Relaxed structures from a DFT study of As on Y's site in YAl3N4 (Cm)

They can include metastable forms and reference structures, such as a clean host or a free molecule. Learned potentials proposed many of the starting structures, and made any amorphous part.

A periodic cell (27 Al, 1 As, 36 N and 8 Y atoms, charge +2), relaxed in r2SCAN:
72
Lattice="0 -9.8123 0 9.1326 0 5.0285 -8.6343 -4.9061 5.0669" pbc="T T T"
N 0.124 -1.372 1.147
N 0.126 -8.433 1.151
N 0.155 -4.906 1.301
Al 1.891 -8.236 2.044
Al 1.891 -1.574 2.041
Al 1.854 -4.906 2.072
Al -1.374 -11.389 2.406
Al -1.373 -8.23 2.409
Al -1.343 -4.905 2.396
N -1.186 -6.58 3.348
N -1.185 -3.227 3.346
N -1.216 -9.811 3.417
N 4.705 -4.907 3.416
N 4.782 -8.194 3.479
N 4.779 -1.62 3.474
N 1.287 -8.184 3.868
N 1.288 -4.905 3.933
N 1.287 -1.627 3.866
N -4.645 -9.81 3.962
N -4.655 -6.509 4.001
N -4.655 -3.3 4.001
Al 0.401 -9.812 4.432
Al 0.416 -6.548 4.407
Al 6.319 -4.906 4.449
Al 0.416 -3.262 4.406
Al -5.523 -11.449 4.485
Al -5.523 -8.173 4.486
Al 6.364 -8.128 4.519
Al 6.359 -1.685 4.516
Al -5.528 -4.905 4.593
Y -2.709 -9.814 5.046
As 9.109 -9.804 5.036
Y 3.205 -8.143 5.041
Y -2.671 -6.518 5.041
Y 3.206 -4.906 5.048
Y -2.671 -3.295 5.039
Y 3.207 -1.666 5.041
Y -8.615 -8.146 5.056
N -2.574 -11.471 6.378
N 3.333 -9.811 6.351
N -2.572 -8.157 6.378
N -5.851 -11.477 6.517
N 0.097 -9.812 6.475
N 6.007 -8.17 6.494
N -5.852 -8.147 6.519
N 0.12 -6.548 6.502
N 3.301 -6.507 6.451
N -2.489 -4.906 6.465
N 6.003 -4.903 6.492
N 0.119 -3.264 6.503
N 3.298 -3.304 6.453
N 6.007 -1.639 6.491
N -5.738 -4.905 6.566
Al -0.867 -11.44 7.124
Al 5.029 -9.809 7.121
Al -0.866 -8.184 7.125
Al -0.769 -4.906 7.123
Al 5.034 -6.516 7.151
Al 5.032 -3.292 7.152
Al 1.811 -13.036 7.528
Al -4.034 -11.467 7.514
Al 1.86 -9.812 7.476
Al -4.034 -8.161 7.513
Al 1.815 -6.589 7.525
Al -3.996 -4.905 7.544
N 1.985 -11.425 8.489
N 1.985 -8.2 8.49
N 1.772 -4.908 8.771
N -1.401 -11.433 9.007
N -1.4 -8.19 9.008
N -1.132 -4.908 9.162
Y 0.516 -11.48 10.084

A periodic cell (27 Al, 1 As, 36 N and 8 Y atoms), relaxed in r2SCAN:
72
Lattice="0 -9.8123 0 9.1326 0 5.0285 -8.6343 -4.9061 5.0669" pbc="T T T"
Y 0.003 -6.639 0.01
Y 0.005 -3.171 0.01
As -0.02 -9.81 0.087
N 0.264 -8.409 1.28
N 0.147 -4.905 1.252
N 0.262 -1.402 1.28
Al 1.839 -4.906 2.04
Al 1.979 -8.248 2.092
Al 1.978 -1.563 2.09
Al -1.308 -8.231 2.401
Al -1.325 -4.904 2.382
Al -1.308 -1.575 2.401
N -1.155 -6.569 3.329
N -1.156 -3.238 3.329
N -1.214 -9.81 3.437
N 4.715 -4.908 3.403
N 4.618 -8.091 3.453
N 4.62 -1.723 3.453
N 1.291 -8.184 3.93
N 1.293 -4.905 3.918
N 1.289 -1.63 3.929
N -4.637 -9.81 3.968
N -4.663 -6.536 3.974
N -4.663 -3.272 3.972
Al 6.265 -8.162 4.426
Al 0.417 -6.543 4.43
Al 6.332 -4.905 4.431
Al 0.416 -3.269 4.428
Al 6.267 -1.649 4.427
Al -5.537 -11.442 4.478
Al 0.405 -9.812 4.459
Al -5.537 -8.18 4.48
Al -5.497 -4.905 4.624
Y -2.691 -6.582 4.956
Y 3.221 -4.904 5.021
Y -2.691 -3.234 4.959
Y 3.178 -11.471 5.086
Y -2.707 -9.814 5.066
Y 3.178 -8.15 5.087
N -2.57 -4.91 6.199
N -2.573 -11.47 6.39
N 3.346 -9.811 6.402
N -2.571 -8.158 6.389
N 3.297 -6.486 6.444
N 3.296 -3.322 6.445
N -5.841 -11.446 6.494
N 0.091 -9.812 6.496
N -5.841 -8.177 6.498
N 6.024 -8.17 6.492
N 0.101 -6.525 6.513
N 6.007 -4.904 6.489
N 0.1 -3.287 6.515
N 6.026 -1.638 6.491
N -5.661 -4.905 6.596
Al -0.87 -11.46 7.138
Al 5.061 -9.81 7.123
Al -0.869 -8.163 7.138
Al 5.032 -6.523 7.132
Al -0.929 -4.907 7.094
Al 5.03 -3.286 7.132
Al -4.072 -11.438 7.487
Al 1.847 -9.811 7.505
Al -4.07 -8.188 7.487
Al 1.825 -6.524 7.561
Al -3.774 -4.906 7.637
Al 1.822 -3.286 7.563
N 1.968 -11.439 8.491
N 1.969 -8.183 8.491
N -1.897 -4.905 8.738
N 1.894 -4.904 8.763
N -1.415 -11.452 9.009
N -1.414 -8.171 9.01

A periodic cell (27 Al, 1 As, 36 N and 8 Y atoms, charge +1, atomic moments summing to 0.7 μB), relaxed in r2SCAN:
72
Lattice="0 -9.8123 0 9.1326 0 5.0285 -8.6343 -4.9061 5.0669" pbc="T T T"
N 0.115 -8.537 1.102
N 0.151 -4.915 1.274
N 0.155 -1.474 1.357
Al 1.854 -8.283 2.017
Al 1.843 -4.916 2.058
Al 1.894 -1.607 2.095
Al -1.35 -8.275 2.379
Al -1.332 -4.92 2.39
Al -1.368 -1.612 2.456
N -1.169 -6.609 3.315
N 4.711 -4.903 3.416
N -1.194 -3.276 3.39
N -1.233 -9.825 3.453
N 4.736 -8.181 3.462
N 4.751 -1.621 3.462
N 1.27 -8.209 3.857
N 1.287 -4.916 3.926
N 1.303 -1.641 3.945
N -4.648 -9.803 3.97
N -4.628 -6.515 3.993
N -4.632 -3.274 3.995
Al 0.416 -6.56 4.396
Al 0.413 -3.276 4.441
Al -5.528 -11.444 4.478
Al 0.39 -9.827 4.459
Al -5.521 -8.162 4.489
Al 6.333 -8.129 4.498
Al 6.333 -4.894 4.451
Al 6.345 -1.643 4.495
Al -5.513 -4.896 4.558
Y 3.182 -8.145 5.034
Y -2.646 -6.522 5.015
Y 3.211 -4.894 5.04
Y -8.615 -11.526 5.06
Y 3.227 -11.45 5.064
Y -2.723 -9.804 5.069
Y -8.622 -8.1 5.07
Y -2.677 -3.277 5.055
N -2.573 -11.456 6.399
N 3.335 -9.785 6.373
N -2.566 -8.139 6.383
N 3.32 -6.507 6.424
N -2.518 -4.911 6.435
N 3.328 -3.286 6.431
N -5.871 -11.494 6.506
N 0.098 -9.797 6.497
N -5.832 -8.165 6.529
N 6.009 -8.173 6.494
N 0.117 -6.532 6.494
N 6.011 -4.902 6.492
N 0.112 -3.262 6.51
N 6.012 -1.63 6.502
N -5.744 -4.93 6.554
Al -0.863 -11.432 7.139
Al 5.035 -9.798 7.128
Al -0.861 -8.162 7.136
Al 5.044 -6.525 7.14
Al -0.807 -4.894 7.14
Al 5.049 -3.282 7.149
Al 1.839 -13.039 7.518
Al -4.053 -11.462 7.514
Al 1.861 -9.787 7.499
Al -4.034 -8.157 7.512
Al 1.839 -6.534 7.529
Al -4.012 -4.906 7.53
N 1.983 -11.416 8.482
N 1.995 -8.161 8.494
N 1.909 -4.846 8.643
N -1.404 -11.427 9.015
N -1.414 -8.165 9.011
N -1.305 -14.668 9.097
As 0.458 -5.078 10.043

A periodic cell (27 Al, 1 As, 36 N and 8 Y atoms), relaxed in r2SCAN:
72
Lattice="0 -9.8123 0 9.1326 0 5.0285 -8.6343 -4.9061 5.0669" pbc="T T T"
As -0.041 -0.229 0.024
N 0.094 -8.534 1.165
N 0.139 -4.937 1.26
N 0.071 -1.544 1.454
Al 1.835 -8.295 2.017
Al 1.829 -4.921 2.058
Al 1.841 -1.611 2.101
Al -1.354 -8.281 2.409
Al -1.333 -4.928 2.398
Al -1.41 -11.448 2.511
N -1.174 -6.607 3.333
N 4.738 -8.187 3.448
N 4.707 -4.903 3.419
N -1.221 -3.313 3.435
N -1.26 -9.829 3.498
N 4.753 -1.623 3.452
N 1.254 -8.214 3.867
N 1.286 -4.917 3.928
N -4.608 -13.048 3.977
N -4.659 -9.788 3.973
N -4.597 -6.522 3.976
N 1.276 -1.641 3.966
N 7.296 -9.786 4.065
Al 0.41 -6.559 4.412
Al -5.532 -4.88 4.446
Al -5.529 -11.436 4.467
Al 0.372 -9.826 4.479
Al 6.336 -8.157 4.503
Al -5.521 -8.14 4.479
Al 6.336 -4.897 4.458
Al 0.397 -3.28 4.462
Al 6.341 -1.636 4.504
Y 3.217 -11.385 5.023
Y 3.18 -8.151 5.006
Y -2.638 -6.511 5.03
Y -8.603 -11.572 5.05
Y -2.754 -9.793 5.091
Y -8.607 -8.086 5.077
Y 3.214 -4.87 5.053
Y -2.691 -3.282 5.087
N 3.383 -3.196 6.347
N -2.57 -11.445 6.416
N 3.343 -9.757 6.38
N -2.568 -8.131 6.399
N 3.373 -6.537 6.362
N -5.874 -11.497 6.508
N 0.097 -9.788 6.514
N -5.849 -8.163 6.53
N 6.024 -8.178 6.502
N 0.119 -6.532 6.486
N -5.767 -4.94 6.533
N -2.502 -4.913 6.457
N 6.019 -4.892 6.489
N 0.11 -3.245 6.5
N 6.015 -1.616 6.521
Al -0.856 -11.431 7.145
Al 5.036 -9.789 7.134
Al -0.855 -8.15 7.144
Al 5.066 -6.533 7.123
Al 5.059 -3.25 7.131
Al -0.785 -4.889 7.181
Al -4.055 -11.461 7.522
Al 1.871 -9.762 7.504
Al -4.043 -8.153 7.519
Al 1.89 -6.485 7.495
Al -4.018 -4.914 7.518
Al 1.892 -3.216 7.464
N 2.094 -4.814 8.36
N 1.991 -11.403 8.465
N 2.002 -8.125 8.482
N -1.405 -11.437 9.024
N -1.409 -8.163 9.024

A periodic cell (54 Al, 1 As, 72 N and 17 Y atoms, charge +2), relaxed in r2SCAN:
144
Lattice="-6.4205 -3.2708 -10.0826 -5.9223 -11.4476 0.0128 -11.8446 6.5415 0.0256" pbc="T T T"
Y -12.318 -11.475 -10.058
Y -18.233 0.025 -10.053
Y -18.26 -9.806 -10.048
N -12.2 -13.35 -8.921
N -18.125 1.9 -8.914
N -12.176 -9.83 -8.734
N -18.097 -8.166 -8.701
N -12.184 -6.544 -8.719
N -18.123 -4.902 -8.699
N -12.197 -3.277 -8.732
N -18.1 -1.615 -8.723
N -12.195 -0.009 -8.726
N -15.438 -9.811 -8.603
N -9.516 -8.184 -8.62
N -15.436 -6.537 -8.603
N -21.402 -4.932 -8.592
N -9.509 -4.903 -8.629
N -15.443 -3.27 -8.608
N -9.512 -1.642 -8.633
N -15.479 0.026 -8.614
N -21.302 -8.176 -8.548
Al -10.477 -9.811 -7.979
Al -16.391 -8.169 -7.966
Al -22.28 -6.597 -7.99
Al -10.485 -6.555 -7.98
Al -16.405 -4.905 -7.97
Al -10.505 -3.275 -7.984
Al -16.396 -1.639 -7.972
Al -10.49 0.01 -7.986
Al -16.361 1.691 -8.012
Al -7.77 -4.847 -7.679
Al -7.774 -1.697 -7.679
Al -13.671 -9.812 -7.638
Al -19.546 -8.173 -7.56
Al -13.673 -6.544 -7.613
Al -19.596 -4.905 -7.584
Al -13.678 -3.278 -7.616
Al -19.595 -1.631 -7.629
Al -13.672 -0.002 -7.606
N -13.5 -11.507 -6.734
N -7.578 -6.484 -6.747
N -7.625 -3.271 -6.665
N -13.547 -8.193 -6.617
N -19.476 -6.533 -6.571
N -13.551 -4.913 -6.614
N -19.481 -3.249 -6.602
N -13.564 -1.639 -6.624
N -13.534 1.628 -6.616
N -5.126 -1.646 -6.21
N -16.98 1.653 -6.196
N -11.029 -9.82 -6.112
N -16.959 -8.174 -6.088
N -11.023 -6.546 -6.106
N -16.968 -4.9 -6.093
N -11.05 -3.276 -6.121
N -16.952 -1.629 -6.103
N -11.03 -0.009 -6.113
Al -11.918 -11.457 -5.655
Al -11.922 -8.18 -5.594
Al -17.846 -6.538 -5.576
Al -11.934 -4.916 -5.594
Al -17.847 -3.261 -5.6
Al -6.012 -3.267 -5.644
Al -11.938 -1.639 -5.602
Al -17.837 0.013 -5.639
Al -11.921 1.627 -5.587
Y -9.064 -6.539 -5.071
Y -9.074 0.006 -5.082
Y -9.143 -13.059 -5.004
Y -9.111 -9.835 -4.988
Y -15.034 -8.138 -4.985
Y -15.048 -4.908 -4.994
Y -9.126 -3.267 -5.036
Y -15.034 -1.675 -4.979
Y -15.06 1.633 -5.038
N -8.964 -8.163 -3.694
N -8.98 -4.915 -3.702
N -8.978 -1.614 -3.71
N -14.904 0 -3.682
N -8.972 1.63 -3.706
N -14.881 3.272 -3.688
N -8.895 -11.456 -3.586
N -14.948 -6.501 -3.58
N -6.304 -6.525 -3.607
N -14.958 -3.318 -3.577
N -6.284 -3.258 -3.595
N -12.258 -1.654 -3.559
N -6.274 -0.004 -3.592
N -12.223 1.626 -3.557
N -12.234 -8.173 -3.539
N -18.121 -6.543 -3.505
N -12.249 -4.911 -3.547
N -18.134 -3.265 -3.516
Al -7.271 -4.895 -2.957
Al -7.273 -1.631 -2.963
Al -7.27 1.636 -2.954
Al -7.264 -8.151 -2.946
Al -13.208 -6.526 -2.895
Al -19.021 -4.909 -2.913
Al -13.214 -3.293 -2.898
Al -13.197 -0.006 -2.934
Al -13.184 3.25 -2.932
Al -10.442 -8.167 -2.571
Al -10.461 -4.913 -2.581
Al -4.509 -3.261 -2.587
Al -10.463 -1.639 -2.59
Al -16.386 0.026 -2.575
Al -4.517 0.001 -2.574
Al -10.454 1.605 -2.587
Al -16.429 -6.597 -2.507
Al -16.44 -3.216 -2.51
N -10.255 -9.827 -1.571
N -10.336 -6.543 -1.579
N -4.404 -4.89 -1.605
N -10.338 -3.272 -1.599
N -16.28 -1.594 -1.556
N -4.334 -1.614 -1.576
N -10.328 -0.014 -1.596
N -10.344 3.229 -1.571
N -16.476 -4.904 -1.271
N -7.805 -8.153 -1.069
N -7.828 -4.899 -1.087
N -7.818 -1.636 -1.093
N -13.753 -0.01 -1.06
N -7.822 1.636 -1.082
N -13.727 3.253 -1.054
N -13.802 -6.516 -1.026
N -13.803 -3.294 -1.025
N -1.626 0.002 -0.929
Al -8.721 -6.521 -0.559
Al -8.72 -3.266 -0.572
Al -8.713 -0.007 -0.57
Al -8.72 3.258 -0.555
Al -8.685 -9.757 -0.511
Al -2.762 -1.688 -0.517
Al -14.649 -1.627 -0.538
Al -14.638 1.622 -0.546
Al -14.649 -4.904 -0.428
Y -5.905 -4.907 0.009
Y -11.831 -3.263 0.025
Y -5.896 -1.645 0.002
Y -11.815 0.001 0.022
As -0.018 0 0
Y -5.889 1.63 -0.001

A periodic cell (54 Al, 1 As, 72 N and 17 Y atoms), relaxed in r2SCAN:
144
Lattice="-6.4205 -3.2708 -10.0826 -5.9223 -11.4476 0.0128 -11.8446 6.5415 0.0256" pbc="T T T"
Y -12.352 -11.564 -10.045
Y -18.22 -9.814 -10.018
Y -18.239 -6.519 -10.021
Y -18.251 -3.224 -10.032
Y -18.249 0.12 -10.005
As -18.246 3.142 -9.969
N -12.092 -13.385 -8.862
N -12.159 -9.858 -8.791
N -18.046 -8.162 -8.691
N -12.159 -6.549 -8.738
N -18.083 -4.868 -8.685
N -12.161 -3.294 -8.749
N -18.055 -1.562 -8.714
N -12.134 -0.028 -8.709
N -17.902 1.829 -8.691
N -15.426 -9.803 -8.626
N -9.486 -8.183 -8.607
N -15.414 -6.52 -8.61
N -21.35 -4.931 -8.567
N -9.443 -4.916 -8.605
N -15.409 -3.26 -8.599
N -9.478 -1.655 -8.631
N -15.368 0.003 -8.571
N -21.201 -8.179 -8.503
Al -10.476 -9.823 -8.011
Al -16.349 -8.163 -7.959
Al -22.247 -6.616 -7.977
Al -10.458 -6.549 -7.994
Al -16.372 -4.885 -7.956
Al -10.461 -3.285 -8.009
Al -16.352 -1.619 -7.958
Al -10.428 -0.012 -7.965
Al -16.226 1.665 -7.91
Al -13.654 -9.828 -7.678
Al -7.713 -1.727 -7.697
Al -13.653 -6.544 -7.632
Al -19.554 -4.893 -7.565
Al -7.673 -4.861 -7.638
Al -13.629 -3.28 -7.608
Al -19.544 -1.612 -7.606
Al -13.601 -0.014 -7.582
Al -19.482 -8.171 -7.538
N -13.515 -11.512 -6.815
N -13.552 -8.2 -6.664
N -7.532 -6.493 -6.685
N -19.42 -6.524 -6.568
N -13.533 -4.923 -6.621
N -7.584 -3.281 -6.643
N -19.435 -3.234 -6.598
N -13.511 -1.652 -6.604
N -13.474 1.622 -6.6
N -11.076 -9.816 -6.167
N -5.131 -1.646 -6.202
N -16.934 -8.159 -6.074
N -11.014 -6.553 -6.117
N -16.936 -4.889 -6.069
N -11.036 -3.288 -6.134
N -16.915 -1.633 -6.078
N -10.973 -0.012 -6.088
N -16.882 1.643 -6.07
Al -11.965 -11.463 -5.667
Al -11.939 -8.182 -5.631
Al -11.916 -4.919 -5.603
Al -17.826 -3.255 -5.559
Al -5.981 -3.277 -5.616
Al -11.889 -1.635 -5.586
Al -17.787 0.012 -5.578
Al -11.861 1.622 -5.565
Al -17.823 -6.523 -5.538
Y -9.167 -9.79 -5.072
Y -9.057 -6.542 -5.062
Y -9.112 -3.282 -5.056
Y -3.234 -1.651 -5.07
Y -15.008 -8.108 -4.985
Y -15.013 -4.893 -4.973
Y -14.993 -1.676 -4.966
Y -8.967 0.015 -5.033
Y -14.953 1.628 -4.964
N -8.921 -11.437 -3.805
N -6.632 0.007 -3.831
N -8.989 -8.171 -3.691
N -8.999 -4.918 -3.699
N -9.07 -1.659 -3.717
N -9.072 1.689 -3.703
N -12.282 -8.16 -3.593
N -14.951 -6.486 -3.565
N -6.319 -6.539 -3.575
N -12.257 -4.904 -3.556
N -14.951 -3.307 -3.563
N -6.325 -3.262 -3.6
N -14.914 -0.029 -3.638
N -14.896 3.295 -3.645
N -18.127 -6.521 -3.47
N -18.129 -3.267 -3.482
N -12.279 -1.651 -3.549
N -12.267 1.639 -3.54
Al -7.287 -4.893 -2.959
Al -7.326 -1.599 -3.016
Al -7.322 1.616 -3.004
Al -7.288 -8.172 -2.931
Al -13.21 -6.527 -2.886
Al -19.106 -4.889 -2.923
Al -13.213 -3.288 -2.876
Al -13.205 -0.011 -2.897
Al -13.199 3.29 -2.89
Al -10.502 -8.147 -2.605
Al -10.481 -4.902 -2.585
Al -4.56 -3.266 -2.594
Al -10.511 -1.639 -2.588
Al -10.507 1.642 -2.566
Al -16.419 -6.541 -2.458
Al -16.421 -3.265 -2.458
Al -16.4 -0.003 -2.54
Al -3.969 0.023 -2.271
N -10.38 -9.725 -1.576
N -10.356 -6.527 -1.597
N -4.413 -4.9 -1.604
N -10.371 -3.273 -1.59
N -4.425 -1.678 -1.574
N -10.377 -0.005 -1.591
N -16.279 -1.618 -1.516
N -10.36 3.259 -1.526
N -16.336 -4.91 -1.259
N -2.308 0.042 -1.28
N -7.832 -8.146 -1.068
N -7.847 -4.884 -1.097
N -7.871 -1.622 -1.131
N -7.866 1.629 -1.115
N -13.749 -6.539 -1.011
N -13.764 -3.281 -1.007
N -13.762 -0.004 -1.035
N -13.74 3.27 -1.028
Al -8.729 -6.52 -0.578
Al -8.741 -3.256 -0.595
Al -8.747 0.001 -0.593
Al -8.755 -9.748 -0.529
Al -14.647 -1.632 -0.509
Al -2.795 -1.649 -0.528
Al -14.643 1.641 -0.539
Al -8.719 3.261 -0.543
Al -14.609 -4.912 -0.41
Y -5.919 -4.923 -0.01
Y -5.96 -1.651 -0.024
Y -5.954 1.631 -0.003

A periodic cell (54 Al, 72 N and 18 Y atoms), relaxed in r2SCAN:
144
Lattice="-6.4205 -3.2708 -10.0826 -5.9223 -11.4476 0.0128 -11.8446 6.5415 0.0256" pbc="T T T"
Y -12.278 -11.432 -10.056
Y -18.253 -3.274 -10.053
Y -18.199 -0.019 -10.029
N -12.206 -13.121 -8.769
N -12.195 -3.273 -8.763
N -12.194 -9.778 -8.741
N -18.132 -8.174 -8.713
N -12.196 -6.509 -8.743
N -18.138 -4.908 -8.699
N -18.115 -1.654 -8.685
N -12.188 -0.017 -8.737
N -18.119 1.655 -8.723
N -15.467 -9.794 -8.627
N -21.364 -8.181 -8.586
N -9.522 -8.172 -8.612
N -15.458 -6.531 -8.618
N -21.392 -4.907 -8.599
N -9.502 -4.918 -8.584
N -15.45 -3.274 -8.617
N -9.519 -1.636 -8.605
N -15.456 -0.005 -8.616
Al -10.498 -9.8 -7.987
Al -16.423 -8.166 -7.987
Al -22.348 -6.559 -7.977
Al -10.501 -6.544 -7.98
Al -16.422 -4.904 -7.979
Al -10.501 -3.273 -7.998
Al -16.401 -1.646 -7.966
Al -10.485 0.01 -7.97
Al -16.408 1.644 -7.978
Al -13.695 -9.796 -7.652
Al -19.607 -8.181 -7.597
Al -13.685 -6.53 -7.636
Al -19.622 -4.906 -7.591
Al -7.735 -4.908 -7.609
Al -13.672 -3.271 -7.634
Al -19.605 -1.637 -7.591
Al -7.75 -1.639 -7.641
Al -13.676 -0.006 -7.63
N -13.587 -11.437 -6.727
N -13.565 -8.167 -6.651
N -19.512 -6.546 -6.599
N -7.618 -6.541 -6.633
N -13.563 -4.903 -6.641
N -19.504 -3.267 -6.592
N -7.634 -3.267 -6.644
N -13.551 -1.638 -6.645
N -13.551 1.622 -6.637
N -5.169 -1.63 -6.169
N -11.079 -9.811 -6.14
N -16.998 -8.17 -6.124
N -11.055 -6.545 -6.12
N -16.994 -4.907 -6.109
N -11.077 -3.276 -6.144
N -16.964 -1.638 -6.097
N -11.027 0.002 -6.111
N -16.97 1.642 -6.108
Al -12.011 -11.44 -5.635
Al -11.957 -8.181 -5.617
Al -17.881 -6.545 -5.603
Al -11.952 -4.912 -5.613
Al -17.867 -3.263 -5.594
Al -6.028 -3.263 -5.621
Al -11.932 -1.626 -5.613
Al -17.849 0.002 -5.584
Al -11.931 1.626 -5.608
Y -9.157 -3.297 -5.057
Y -9.179 -9.82 -5.018
Y -15.072 -8.15 -5.043
Y -9.122 -6.558 -5.026
Y -15.059 -4.902 -5.027
Y -15.029 -1.635 -5.015
Y -3.27 -1.622 -5.043
Y -9.05 0 -5.007
Y -15.036 1.654 -5.017
N -6.626 -0.002 -3.8
N -8.828 -11.451 -3.723
N -8.953 -8.192 -3.67
N -14.882 -6.529 -3.673
N -8.978 -4.919 -3.689
N -14.891 -3.279 -3.675
N -9.057 -1.689 -3.706
N -14.904 0.013 -3.679
N -9.049 1.687 -3.707
N -14.887 3.297 -3.663
N -12.22 -8.188 -3.564
N -6.301 -6.532 -3.572
N -12.223 -4.91 -3.57
N -6.301 -3.258 -3.573
N -12.261 -1.638 -3.57
N -12.254 1.637 -3.566
N -18.095 -6.557 -3.541
N -18.096 -3.254 -3.537
Al -18.977 -4.907 -2.996
Al -7.274 -4.891 -2.955
Al -7.324 -1.606 -3.014
Al -7.315 1.607 -3.012
Al -7.247 -8.169 -2.937
Al -13.182 -6.548 -2.939
Al -13.193 -3.282 -2.937
Al -13.203 0.001 -2.934
Al -13.18 3.274 -2.926
Al -10.453 -8.18 -2.58
Al -16.351 -6.552 -2.555
Al -10.463 -4.909 -2.581
Al -16.353 -3.26 -2.552
Al -4.532 -3.262 -2.59
Al -10.505 -1.645 -2.59
Al -16.38 0.012 -2.568
Al -10.496 1.642 -2.592
Al -3.823 -0.002 -2.192
N -10.332 -6.546 -1.597
N -16.284 -4.908 -1.562
N -4.399 -4.897 -1.604
N -10.369 -3.278 -1.59
N -16.244 -1.622 -1.589
N -10.364 0.001 -1.608
N -10.334 3.268 -1.59
N -10.249 -9.773 -1.538
N -4.329 -1.674 -1.54
N -7.785 -8.136 -1.052
N -13.757 -6.544 -1.064
N -7.843 -4.883 -1.087
N -13.777 -3.281 -1.067
N -7.864 -1.627 -1.119
N -13.756 -0.007 -1.062
N -2.055 -0.001 -1.135
N -7.843 1.626 -1.114
N -13.705 3.239 -1.036
Al -8.72 -6.514 -0.565
Al -8.746 -3.256 -0.586
Al -14.642 -1.636 -0.555
Al -8.74 0.003 -0.596
Al -8.716 3.26 -0.584
Al -8.695 -9.697 -0.454
Al -14.658 -4.915 -0.536
Al -2.775 -1.749 -0.458
Al -14.636 1.621 -0.541
Y -11.825 -6.54 0.025
Y -5.913 -4.882 -0.006
Y -11.855 -3.271 0.026
Y -5.937 -1.623 -0.045
Y -0.073 -0.016 -0.046
Y -5.915 1.633 -0.032

A periodic cell (27 Al, 1 As, 36 N and 8 Y atoms), relaxed in r2SCAN:
72
Lattice="0 -9.8123 0 9.1326 0 5.0285 -8.6343 -4.9061 5.0669" pbc="T T T"
Y 0 -6.666 0.008
Y -0.002 -3.151 0.039
N 0.089 -8.6 1.099
N 0.125 -4.934 1.27
N 0.163 -1.555 1.499
Al 1.816 -8.318 2.017
Al 1.812 -4.916 2.064
Al 1.879 -1.622 2.147
Al -1.354 -8.306 2.381
Al -1.342 -4.929 2.406
Al -1.369 -1.633 2.499
N -1.18 -6.627 3.316
N 4.693 -4.892 3.433
N -1.219 -3.309 3.439
N -1.258 -9.836 3.497
N 4.683 -8.155 3.471
N 4.72 -1.611 3.467
N 1.239 -8.218 3.869
N 1.269 -4.921 3.938
N -4.639 -13.055 4.003
N 1.301 -11.457 4.027
N -4.67 -9.789 3.991
N 7.202 -9.718 3.994
N -4.634 -6.51 4
N 7.206 -6.503 3.971
N 7.195 -3.234 3.966
Al 0.394 -6.562 4.411
Al -5.553 -11.43 4.49
Al 0.371 -9.833 4.493
Al -5.542 -8.145 4.507
Al 6.297 -8.123 4.498
Al -5.534 -4.878 4.543
Al 6.319 -4.874 4.469
Al 0.395 -3.279 4.48
Al 6.329 -1.598 4.491
Y 3.143 -8.135 5.048
Y -2.655 -6.506 5.015
Y -2.706 -13.073 5.078
Y 3.23 -11.415 5.089
Y -2.754 -9.783 5.098
Y 3.193 -4.872 5.052
N -2.596 -11.435 6.431
N 3.321 -9.756 6.405
N -2.583 -8.116 6.404
N 3.312 -6.497 6.42
N -2.558 -4.899 6.424
N 3.333 -3.256 6.426
N -5.903 -11.494 6.513
N 0.075 -9.777 6.53
N -5.835 -8.174 6.549
N 5.992 -8.165 6.512
N 0.091 -6.512 6.507
N 6 -4.891 6.508
N 0.087 -3.246 6.529
N 6.003 -1.614 6.527
N -5.758 -4.938 6.567
Al 5.023 -9.782 7.149
Al 5.031 -6.519 7.146
Al -0.883 -11.417 7.167
Al -0.878 -8.138 7.163
Al -0.858 -4.867 7.172
Al 5.043 -3.265 7.159
Al 1.842 -13.032 7.526
Al -4.092 -11.449 7.529
Al 1.842 -9.761 7.529
Al -4.053 -8.145 7.532
Al -4.034 -4.893 7.542
Al 1.834 -6.484 7.554
N 1.963 -11.398 8.492
N 1.98 -8.13 8.512
N 1.971 -4.802 8.578
As 0.431 -5.198 10.016

A periodic cell (27 Al, 1 As, 36 N and 8 Y atoms), relaxed in r2SCAN:
72
Lattice="0 -9.8123 0 9.1326 0 5.0285 -8.6343 -4.9061 5.0669" pbc="T T T"
As 0.006 -0.073 0.116
N 0.074 -8.427 1.292
N 0.146 -4.915 1.276
N 0.057 -1.467 1.383
Al 1.847 -8.258 2.057
Al 1.839 -4.911 2.074
Al 1.846 -1.58 2.081
Al -1.33 -4.912 2.414
Al -1.4 -11.42 2.509
Al -1.376 -8.232 2.471
N -1.187 -6.563 3.39
N 4.713 -4.906 3.433
N -1.202 -3.281 3.422
N -1.258 -9.814 3.511
N 4.77 -8.194 3.451
N 4.773 -1.62 3.453
N 1.262 -8.196 3.907
N 1.298 -4.908 3.943
N 1.265 -1.626 3.934
N -4.59 -13.06 3.979
N -4.652 -9.802 3.979
N -4.585 -6.543 3.979
N 7.344 -9.808 4.114
Al 0.414 -6.547 4.442
Al -5.535 -4.897 4.406
Al -5.514 -11.452 4.474
Al 0.374 -9.815 4.488
Al -5.512 -8.154 4.477
Al 6.355 -8.169 4.52
Al 6.345 -4.903 4.468
Al 0.409 -3.272 4.456
Al 6.353 -1.641 4.522
Y 3.215 -11.393 4.999
Y 3.208 -8.2 4.996
Y -8.594 -11.544 5.067
Y -2.752 -9.808 5.104
Y -8.596 -8.091 5.076
Y -2.646 -6.51 5.072
Y 3.226 -4.892 5.082
Y -2.665 -3.294 5.089
N 3.41 -6.6 6.338
N 3.413 -3.182 6.33
N -2.561 -11.46 6.423
N 3.354 -9.794 6.39
N -2.56 -8.15 6.418
N -5.859 -11.483 6.524
N 0.107 -9.803 6.524
N 6.038 -8.185 6.52
N -5.854 -8.149 6.531
N 0.13 -6.551 6.495
N -5.767 -4.916 6.534
N -2.469 -4.908 6.49
N 6.027 -4.901 6.496
N 0.127 -3.248 6.5
N 6.034 -1.619 6.527
Al 5.046 -9.803 7.14
Al 5.081 -6.55 7.131
Al 5.078 -3.25 7.133
Al -0.845 -11.444 7.153
Al -0.844 -8.166 7.152
Al -0.744 -4.901 7.206
Al 1.921 -3.242 7.45
Al -4.04 -11.465 7.535
Al 1.882 -9.795 7.51
Al -4.038 -8.158 7.533
Al 1.919 -6.531 7.46
Al -4.004 -4.909 7.521
N 2.168 -4.876 8.237
N 2.005 -11.436 8.478
N 2.008 -8.154 8.483
N -1.395 -11.447 9.035
N -1.396 -8.17 9.035
